Relaxed structures: Fddd Ag2SO4(001) on P63/mmc MoSe2(0001)

1 cell of Ag2SO4(001) on 3 of MoSe2(0001), with [1-10] along [1-100]; the film is strained by −0.7% and −2.2% in the plane and +1.8% along its normal. The learned potential PET-MAD placed the film on the substrate, for up to three pairs of terminations. DFT then relaxed up to 6 Å on each side of the interface, with the rest of the substrate held and the rest of the film rigid, and the same atoms of each slab alone.

The interface (12 Ag, 12 Mo, 24 O, 6 S and 24 Se atoms), relaxed in r2SCAN+rVV10:
78
Lattice="0 5.733 0 -4.9649 -2.8665 0 0 0 57.6" pbc="T T F"
Se -4.96 0.955 7.038
Se -1.65 0.955 7.038
Se -3.305 3.822 7.038
Mo -4.962 -0.956 8.692
Mo -3.307 1.91 8.692
Mo -1.652 4.777 8.692
Se -4.963 0.954 10.341
Se -1.653 0.954 10.341
Se -3.308 3.821 10.341
Se -1.655 -0.956 13.626
Se -3.31 1.911 13.626
Se 0 1.911 13.626
Mo -3.31 -1.911 15.286
Mo -1.655 0.955 15.286
Mo 0 3.822 15.286
Se -1.655 -0.956 16.945
Se -3.31 1.911 16.945
Se 0 1.911 16.945
Se -3.31 -1.911 20.189
Se -1.655 0.955 20.189
Se 0 3.822 20.189
Mo -1.655 -0.956 21.848
Mo -3.31 1.911 21.848
Mo 0 1.911 21.848
Se -3.31 -1.911 23.508
Se -1.655 0.955 23.508
Se 0 3.822 23.508
Se -1.656 -0.956 26.803
Se -3.31 1.9 26.802
Se -0.003 1.903 26.802
Mo -1.658 0.954 28.469
Mo -3.312 3.809 28.454
Mo 0 3.815 28.458
Se -4.946 -0.96 30.107
Se -1.665 -0.961 30.098
Se -3.326 1.902 30.134
O -1.425 3.085 32.645
O -1.246 0.633 32.684
Ag -3.003 -0.971 33.294
Ag -4.597 1.828 33.258
S -1.328 1.872 33.508
O -0.099 1.993 34.338
O -2.544 1.783 34.359
O -2.527 -1.159 35.746
O -0.144 4.914 35.729
S -1.33 4.746 36.605
Ag -4.653 -1.048 36.704
Ag -2.986 1.942 36.71
O -1.481 0.214 37.479
O -1.169 3.549 37.482
O -4.035 -1.237 39.013
O -3.57 2.123 39.017
Ag -2.19 0.358 39.86
S -3.803 3.311 39.879
Ag -0.449 3.391 39.859
O -0.016 0.187 40.742
O -2.626 3.57 40.741
O -2.627 0.707 42.215
O -0.017 3.054 42.217
S -3.804 0.445 43.079
Ag -0.451 0.528 43.1
Ag -2.193 3.224 43.099
O -3.568 -0.741 43.941
O -4.036 1.631 43.944
O -1.087 0.69 45.44
O -1.552 3.063 45.436
Ag -2.912 -0.952 46.349
S -1.322 1.877 46.303
Ag -4.699 1.839 46.353
O -2.506 1.621 47.16
O -0.141 2.136 47.163
O -2.513 -1.24 48.77
O -0.124 4.999 48.773
Ag -4.685 -0.962 49.569
Ag -2.914 1.865 49.571
S -1.319 4.747 49.644
O -1.554 0.216 50.478
O -1.088 3.547 50.48

The strained slab of Fddd Ag2SO4(001) alone (12 Ag, 24 O and 6 S atoms), relaxed in r2SCAN+rVV10:
42
Lattice="0 5.733 0 -4.9649 -2.8665 0 0 0 32" pbc="T T F"
O -1.033 0.7 7.029
O -1.62 3.069 7.037
Ag -2.937 -1.012 7.949
Ag -4.686 1.91 7.942
S -1.328 1.881 7.873
O -2.511 1.559 8.743
O -0.148 2.197 8.749
O -2.507 -1.277 10.33
O -0.153 5.029 10.323
Ag -4.698 -1.044 11.16
Ag -2.929 1.936 11.159
S -1.328 4.745 11.188
O -1.582 0.202 12.045
O -1.07 3.561 12.05
O -4.032 -1.234 13.546
O -3.567 2.127 13.55
Ag -2.187 0.362 14.393
S -3.8 3.314 14.412
Ag -0.446 3.395 14.392
O -0.012 0.191 15.275
O -2.623 3.574 15.274
O -2.624 0.71 16.748
O -0.013 3.058 16.75
S -3.8 0.449 17.612
Ag -0.448 0.531 17.633
Ag -2.19 3.227 17.632
O -3.565 -0.737 18.474
O -4.033 1.634 18.477
O -1.084 0.693 19.973
O -1.549 3.066 19.969
S -1.319 1.881 20.836
Ag -2.909 -0.949 20.882
Ag -4.696 1.843 20.886
O -2.502 1.625 21.693
O -0.137 2.139 21.696
O -2.51 -1.236 23.303
O -0.121 5.003 23.306
Ag -4.682 -0.958 24.102
Ag -2.911 1.868 24.104
S -1.316 4.75 24.177
O -1.55 0.22 25.011
O -1.084 3.55 25.014
